Relaxed structures from a DFT study of NH2NH adsorbed on Ru(0001) precovered with 9.8 NH per nm²

They can include metastable forms and reference structures, such as a clean host or a free molecule. Learned potentials proposed many of the starting structures, and made any amorphous part.

A slab (H13N12Ru64), relaxed in rev-vdW-DF2 with the first 32 atoms held:
89
Lattice="10.8425 0 0 -5.4212 9.3898 0 0 0 22.5" pbc="T T F"
Ru 0 1.565 6
Ru 2.711 1.565 6
Ru 5.421 1.565 6
Ru 8.132 1.565 6
Ru -1.355 3.912 6
Ru 1.355 3.912 6
Ru 4.066 3.912 6
Ru 6.777 3.912 6
Ru -2.711 6.26 6
Ru 0 6.26 6
Ru 2.711 6.26 6
Ru 5.421 6.26 6
Ru -4.066 8.607 6
Ru -1.355 8.607 6
Ru 1.355 8.607 6
Ru 4.066 8.607 6
Ru 1.355 0.783 8.138
Ru 4.066 0.783 8.138
Ru 6.777 0.783 8.138
Ru 9.487 0.783 8.138
Ru 0 3.13 8.138
Ru 2.711 3.13 8.138
Ru 5.421 3.13 8.138
Ru 8.132 3.13 8.138
Ru -1.355 5.477 8.138
Ru 1.355 5.477 8.138
Ru 4.066 5.477 8.138
Ru 6.777 5.477 8.138
Ru -2.711 7.825 8.138
Ru 0 7.825 8.138
Ru 2.711 7.825 8.138
Ru 5.421 7.825 8.138
Ru -1.356 3.887 10.228
Ru 1.329 3.922 10.23
Ru 6.794 3.903 10.216
Ru 5.429 6.272 10.234
Ru -4.075 8.626 10.226
Ru 0.02 1.578 10.256
Ru 2.696 1.554 10.261
Ru 5.414 1.554 10.268
Ru 8.124 1.581 10.258
Ru 4.062 3.911 10.28
Ru -2.723 6.255 10.29
Ru 0.011 6.255 10.262
Ru 2.684 6.266 10.256
Ru -1.353 8.593 10.251
Ru 1.364 8.613 10.264
Ru 4.07 8.597 10.322
Ru 1.396 0.729 12.424
Ru 9.411 0.769 12.437
Ru 2.775 3.08 12.431
Ru 8.092 3.149 12.401
Ru 6.747 5.449 12.434
Ru -1.343 5.55 12.428
Ru 1.357 5.463 12.416
Ru 4.085 5.481 12.403
Ru 6.832 0.744 12.493
Ru 4.1 0.848 12.5
Ru 0.006 3.134 12.486
Ru 5.369 3.108 12.458
Ru -2.671 7.788 12.465
Ru -0.08 7.823 12.495
Ru 5.454 7.817 12.464
Ru 2.711 7.851 12.51
N 0.016 1.496 13.612
N 1.423 3.901 13.649
N -1.397 3.955 13.634
N 2.706 6.216 13.615
N 5.433 0.002 13.723
N 6.738 3.865 13.669
N 5.415 6.243 13.684
N -3.999 8.591 13.689
N 4.048 2.389 13.785
N -1.386 6.999 13.783
N 8.166 0.675 14.087
N 2.763 8.707 14.54
H 0.002 1.49 14.642
H 2.754 6.175 14.642
H 5.376 0.072 14.749
H 1.427 3.888 14.679
H 6.727 3.912 14.697
H -1.399 3.978 14.663
H 5.431 6.198 14.713
H -3.992 8.566 14.717
H 4.046 2.4 14.812
H -1.397 6.995 14.81
H 8.196 1.361 14.855
H 3.643 8.473 15.02
H 1.934 8.463 15.103

A slab (H13N12Ru64), relaxed in rev-vdW-DF2 with the first 32 atoms held:
89
Lattice="10.8425 0 0 -5.4212 9.3898 0 0 0 22.5" pbc="T T F"
Ru 0 1.565 6
Ru 2.711 1.565 6
Ru 5.421 1.565 6
Ru 8.132 1.565 6
Ru -1.355 3.912 6
Ru 1.355 3.912 6
Ru 4.066 3.912 6
Ru 6.777 3.912 6
Ru -2.711 6.26 6
Ru 0 6.26 6
Ru 2.711 6.26 6
Ru 5.421 6.26 6
Ru -4.066 8.607 6
Ru -1.355 8.607 6
Ru 1.355 8.607 6
Ru 4.066 8.607 6
Ru 1.355 0.783 8.138
Ru 4.066 0.783 8.138
Ru 6.777 0.783 8.138
Ru 9.487 0.783 8.138
Ru 0 3.13 8.138
Ru 2.711 3.13 8.138
Ru 5.421 3.13 8.138
Ru 8.132 3.13 8.138
Ru -1.355 5.477 8.138
Ru 1.355 5.477 8.138
Ru 4.066 5.477 8.138
Ru 6.777 5.477 8.138
Ru -2.711 7.825 8.138
Ru 0 7.825 8.138
Ru 2.711 7.825 8.138
Ru 5.421 7.825 8.138
Ru 2.68 1.555 10.242
Ru 5.437 1.56 10.239
Ru 1.327 3.918 10.239
Ru 4.062 3.94 10.246
Ru 6.788 3.92 10.249
Ru 2.725 6.286 10.244
Ru 5.404 6.27 10.245
Ru 1.379 8.593 10.231
Ru 0.007 1.557 10.284
Ru 8.127 1.565 10.282
Ru -1.349 3.909 10.267
Ru -2.712 6.242 10.268
Ru -0.01 6.26 10.278
Ru -4.098 8.621 10.252
Ru -1.358 8.604 10.269
Ru 4.054 8.569 10.269
Ru 4.023 0.858 12.321
Ru 2.724 3.139 12.267
Ru 5.432 3.09 12.313
Ru 6.705 0.846 12.438
Ru 9.513 0.853 12.429
Ru 1.318 5.418 12.409
Ru 4.072 5.425 12.421
Ru 6.816 5.42 12.435
Ru -2.645 7.8 12.423
Ru -0.075 7.846 12.437
Ru 1.431 0.857 12.537
Ru -0.019 3.125 12.537
Ru 2.669 7.835 12.53
Ru 5.423 7.812 12.501
Ru 8.074 3.083 12.693
Ru -1.343 5.522 12.689
N -4.003 8.592 13.63
N 2.67 6.143 13.651
N 5.454 6.146 13.655
N 1.235 8.677 13.661
N 4.062 8.697 13.665
N -1.295 2.248 13.814
N 6.55 2.307 13.804
N 0.14 4.669 13.803
N 8.034 4.742 13.83
N -1.352 7.198 13.813
N 2.883 1.271 14.064
N 2.904 2.671 14.368
H 2.65 6.145 14.682
H 5.461 6.159 14.685
H -4.006 8.56 14.659
H 1.207 8.69 14.689
H 4.083 8.725 14.695
H -1.258 2.193 14.84
H 6.567 2.22 14.829
H 3.809 2.978 14.752
H 0.185 4.702 14.831
H -1.355 7.274 14.839
H 2.884 0.686 14.915
H 2.101 2.96 14.944
H 7.952 4.778 14.856

A slab (H13N12Ru64), relaxed in rev-vdW-DF2 with the first 32 atoms held:
89
Lattice="10.8425 0 0 -5.4212 9.3898 0 0 0 22.5" pbc="T T F"
Ru 0 1.565 6
Ru 2.711 1.565 6
Ru 5.421 1.565 6
Ru 8.132 1.565 6
Ru -1.355 3.912 6
Ru 1.355 3.912 6
Ru 4.066 3.912 6
Ru 6.777 3.912 6
Ru -2.711 6.26 6
Ru 0 6.26 6
Ru 2.711 6.26 6
Ru 5.421 6.26 6
Ru -4.066 8.607 6
Ru -1.355 8.607 6
Ru 1.355 8.607 6
Ru 4.066 8.607 6
Ru 1.355 0.783 8.138
Ru 4.066 0.783 8.138
Ru 6.777 0.783 8.138
Ru 9.487 0.783 8.138
Ru 0 3.13 8.138
Ru 2.711 3.13 8.138
Ru 5.421 3.13 8.138
Ru 8.132 3.13 8.138
Ru -1.355 5.477 8.138
Ru 1.355 5.477 8.138
Ru 4.066 5.477 8.138
Ru 6.777 5.477 8.138
Ru -2.711 7.825 8.138
Ru 0 7.825 8.138
Ru 2.711 7.825 8.138
Ru 5.421 7.825 8.138
Ru -0.005 1.576 10.228
Ru 2.705 1.563 10.248
Ru -0.033 6.261 10.243
Ru 5.449 6.264 10.23
Ru 4.063 8.63 10.24
Ru 5.436 1.562 10.261
Ru 8.139 1.581 10.267
Ru -1.363 3.921 10.286
Ru 1.348 3.902 10.271
Ru 4.061 3.915 10.275
Ru 6.793 3.943 10.26
Ru -2.711 6.221 10.259
Ru 2.702 6.253 10.256
Ru -4.068 8.618 10.254
Ru -1.345 8.599 10.25
Ru 1.325 8.62 10.288
Ru 5.369 7.802 12.318
Ru 2.754 7.86 12.273
Ru 1.372 0.747 12.442
Ru 9.533 0.706 12.443
Ru 3.981 0.83 12.449
Ru 5.385 3.091 12.445
Ru 1.429 5.443 12.407
Ru -2.715 7.901 12.412
Ru 6.728 0.698 12.492
Ru 0.04 3.091 12.462
Ru 8.113 3.121 12.546
Ru 2.754 3.216 12.53
Ru -1.327 5.494 12.525
Ru 3.994 5.531 12.483
Ru 0.042 7.911 12.481
Ru 6.723 5.502 12.567
N 8.134 1.438 13.647
N 0.127 6.312 13.619
N 0.055 1.49 13.688
N -1.278 3.898 13.701
N 6.679 3.866 13.718
N -2.704 6.376 13.675
N 5.299 6.396 13.719
N -2.74 9.359 13.745
N 4.108 2.347 13.753
N 2.684 4.77 13.795
N 0.569 9.033 14.156
H 0.188 6.379 14.645
H 5.207 0.073 14.658
H 8.144 1.435 14.677
H 0.043 1.484 14.716
H 6.659 3.841 14.748
H -1.276 3.902 14.731
H -2.688 6.418 14.703
H 5.291 6.366 14.747
H 2.161 7.939 14.663
H 4.111 2.359 14.782
H 2.658 4.798 14.822
H -2.761 9.36 14.773
N 1.381 8.399 15.169
H 1.817 9.137 15.743

A slab (H13N12Ru64), relaxed in rev-vdW-DF2 with the first 32 atoms held:
89
Lattice="10.8425 0 0 -5.4212 9.3898 0 0 0 22.5" pbc="T T F"
Ru 0 1.565 6
Ru 2.711 1.565 6
Ru 5.421 1.565 6
Ru 8.132 1.565 6
Ru -1.355 3.912 6
Ru 1.355 3.912 6
Ru 4.066 3.912 6
Ru 6.777 3.912 6
Ru -2.711 6.26 6
Ru 0 6.26 6
Ru 2.711 6.26 6
Ru 5.421 6.26 6
Ru -4.066 8.607 6
Ru -1.355 8.607 6
Ru 1.355 8.607 6
Ru 4.066 8.607 6
Ru 1.355 0.783 8.138
Ru 4.066 0.783 8.138
Ru 6.777 0.783 8.138
Ru 9.487 0.783 8.138
Ru 0 3.13 8.138
Ru 2.711 3.13 8.138
Ru 5.421 3.13 8.138
Ru 8.132 3.13 8.138
Ru -1.355 5.477 8.138
Ru 1.355 5.477 8.138
Ru 4.066 5.477 8.138
Ru 6.777 5.477 8.138
Ru -2.711 7.825 8.138
Ru 0 7.825 8.138
Ru 2.711 7.825 8.138
Ru 5.421 7.825 8.138
Ru 5.433 1.567 10.243
Ru -1.348 3.899 10.25
Ru 1.333 3.923 10.226
Ru 6.773 3.933 10.22
Ru 2.718 6.283 10.237
Ru 5.432 6.261 10.248
Ru -4.088 8.626 10.245
Ru 1.382 8.604 10.242
Ru 2.688 1.542 10.252
Ru 0.009 1.551 10.274
Ru 8.12 1.56 10.289
Ru 4.089 3.92 10.28
Ru -2.719 6.25 10.27
Ru 0.002 6.252 10.275
Ru -1.36 8.632 10.302
Ru 4.053 8.574 10.258
Ru 2.7 3.15 12.263
Ru 6.753 0.767 12.429
Ru 9.484 0.86 12.432
Ru 5.442 3.15 12.436
Ru 1.332 5.413 12.424
Ru 4.053 5.434 12.428
Ru 6.805 5.44 12.427
Ru -2.637 7.773 12.424
Ru 1.407 0.845 12.508
Ru 4.008 0.847 12.509
Ru -0.047 3.126 12.512
Ru 8.177 3.103 12.458
Ru -1.307 5.54 12.53
Ru -0.077 7.816 12.475
Ru 2.673 7.812 12.536
Ru 5.426 7.817 12.484
N 5.444 6.193 13.65
N -4 8.585 13.61
N 5.427 1.596 13.669
N 6.844 3.902 13.672
N 2.672 6.128 13.682
N 1.268 8.616 13.685
N 4.069 8.694 13.662
N 9.46 2.314 13.778
N 0.064 4.682 13.763
N -1.382 7.084 13.806
N 2.686 1.321 14.101
N 2.733 2.725 14.372
H -4.024 8.564 14.641
H 5.488 1.544 14.696
H 6.825 3.881 14.7
H 2.659 6.15 14.712
H 5.436 6.2 14.679
H 1.256 8.634 14.714
H 4.087 8.697 14.692
H 9.448 2.317 14.805
H 3.61 3.023 14.822
H 0.049 4.747 14.79
H -1.391 7.098 14.833
H 1.895 3.047 14.873
H 2.683 0.758 14.967

A slab (H13N12Ru64), relaxed in rev-vdW-DF2 with the first 32 atoms held:
89
Lattice="10.8425 0 0 -5.4212 9.3898 0 0 0 22.5" pbc="T T F"
Ru 0 1.565 6
Ru 2.711 1.565 6
Ru 5.421 1.565 6
Ru 8.132 1.565 6
Ru -1.355 3.912 6
Ru 1.355 3.912 6
Ru 4.066 3.912 6
Ru 6.777 3.912 6
Ru -2.711 6.26 6
Ru 0 6.26 6
Ru 2.711 6.26 6
Ru 5.421 6.26 6
Ru -4.066 8.607 6
Ru -1.355 8.607 6
Ru 1.355 8.607 6
Ru 4.066 8.607 6
Ru 1.355 0.783 8.138
Ru 4.066 0.783 8.138
Ru 6.777 0.783 8.138
Ru 9.487 0.783 8.138
Ru 0 3.13 8.138
Ru 2.711 3.13 8.138
Ru 5.421 3.13 8.138
Ru 8.132 3.13 8.138
Ru -1.355 5.477 8.138
Ru 1.355 5.477 8.138
Ru 4.066 5.477 8.138
Ru 6.777 5.477 8.138
Ru -2.711 7.825 8.138
Ru 0 7.825 8.138
Ru 2.711 7.825 8.138
Ru 5.421 7.825 8.138
Ru 0.002 1.582 10.232
Ru 8.121 1.571 10.244
Ru 1.352 3.934 10.223
Ru 6.779 3.937 10.227
Ru -4.061 8.595 10.249
Ru -1.353 8.582 10.237
Ru 2.716 1.575 10.258
Ru 5.422 1.575 10.263
Ru -1.353 3.91 10.288
Ru 4.063 3.91 10.28
Ru 0.034 6.248 10.258
Ru -2.747 6.257 10.288
Ru 2.672 6.254 10.261
Ru 5.456 6.255 10.258
Ru 1.351 8.577 10.277
Ru 4.06 8.567 10.296
Ru 1.329 0.75 12.305
Ru 6.796 0.747 12.335
Ru 9.497 0.839 12.291
Ru 4.089 0.863 12.419
Ru -0.043 3.055 12.442
Ru 5.366 3.083 12.445
Ru -1.366 5.48 12.445
Ru 4.078 5.503 12.4
Ru 0.005 7.859 12.424
Ru 2.754 3.069 12.456
Ru 8.197 3.066 12.453
Ru 1.345 5.429 12.512
Ru 6.774 5.426 12.54
Ru 2.7 7.93 12.54
Ru 5.43 7.871 12.478
Ru -2.728 7.874 12.598
N 2.744 6.26 13.63
N 1.348 3.767 13.672
N 6.78 3.755 13.672
N -2.688 6.209 13.725
N -0.006 6.284 13.66
N 5.375 6.269 13.682
N -1.259 8.738 13.677
N -4.148 8.789 13.745
N 9.505 2.245 13.774
N 4.072 2.334 13.775
N 6.923 0.544 14.409
N 2.43 8.827 14.511
H 7.447 1.37 14.729
H 1.347 3.769 14.7
H 6.766 3.774 14.701
H 2.782 6.207 14.659
H 5.371 6.242 14.711
H -0.045 6.279 14.688
H -1.177 8.813 14.699
H -1.271 2.338 14.796
H 4.11 2.261 14.798
H -2.687 6.167 14.754
H -4.134 8.76 14.774
H 3.363 9.118 14.836
H 2.046 8.119 15.152

A slab (H10N10Ru64), relaxed in rev-vdW-DF2 with the first 32 atoms held:
84
Lattice="10.8425 0 0 -5.4212 9.3898 0 0 0 22.5" pbc="T T F"
Ru 0 1.565 6
Ru 2.711 1.565 6
Ru 5.421 1.565 6
Ru 8.132 1.565 6
Ru -1.355 3.912 6
Ru 1.355 3.912 6
Ru 4.066 3.912 6
Ru 6.777 3.912 6
Ru -2.711 6.26 6
Ru 0 6.26 6
Ru 2.711 6.26 6
Ru 5.421 6.26 6
Ru -4.066 8.607 6
Ru -1.355 8.607 6
Ru 1.355 8.607 6
Ru 4.066 8.607 6
Ru 1.355 0.783 8.138
Ru 4.066 0.783 8.138
Ru 6.777 0.783 8.138
Ru 9.487 0.783 8.138
Ru 0 3.13 8.138
Ru 2.711 3.13 8.138
Ru 5.421 3.13 8.138
Ru 8.132 3.13 8.138
Ru -1.355 5.477 8.138
Ru 1.355 5.477 8.138
Ru 4.066 5.477 8.138
Ru 6.777 5.477 8.138
Ru -2.711 7.825 8.138
Ru 0 7.825 8.138
Ru 2.711 7.825 8.138
Ru 5.421 7.825 8.138
Ru -0.005 1.579 10.241
Ru 1.353 3.932 10.225
Ru 6.777 3.938 10.229
Ru 2.675 6.253 10.249
Ru -4.056 8.596 10.247
Ru -1.359 8.579 10.242
Ru 2.719 1.579 10.264
Ru 5.424 1.572 10.265
Ru 8.127 1.567 10.255
Ru -1.351 3.909 10.291
Ru 4.062 3.913 10.284
Ru 0.028 6.246 10.258
Ru 5.455 6.249 10.263
Ru -2.746 6.26 10.292
Ru 1.347 8.597 10.261
Ru 4.065 8.577 10.261
Ru 1.326 0.747 12.308
Ru 6.811 0.707 12.315
Ru 9.457 0.813 12.343
Ru 4.095 0.864 12.439
Ru 5.373 3.073 12.449
Ru 4.064 5.514 12.421
Ru 0.028 7.871 12.444
Ru 2.696 7.909 12.386
Ru -0.045 3.053 12.456
Ru 2.754 3.076 12.46
Ru 8.191 3.051 12.457
Ru 1.357 5.447 12.524
Ru -1.364 5.48 12.452
Ru 5.416 7.871 12.464
Ru 6.773 5.422 12.551
Ru -2.73 7.867 12.594
N 2.735 6.36 13.643
N 6.782 3.74 13.679
N 1.353 3.777 13.678
N -2.687 6.208 13.73
N -0.005 6.284 13.664
N 5.373 6.277 13.682
N -1.263 8.733 13.691
N -4.159 8.78 13.734
N 9.497 2.244 13.772
N 4.064 2.348 13.783
H 6.774 3.731 14.707
H 1.354 3.775 14.706
H -0.019 6.298 14.692
H 5.357 6.283 14.71
H 2.762 6.35 14.669
H -1.246 8.768 14.718
H 9.502 2.246 14.798
H 4.077 2.304 14.809
H -2.679 6.169 14.758
H -4.176 8.759 14.762
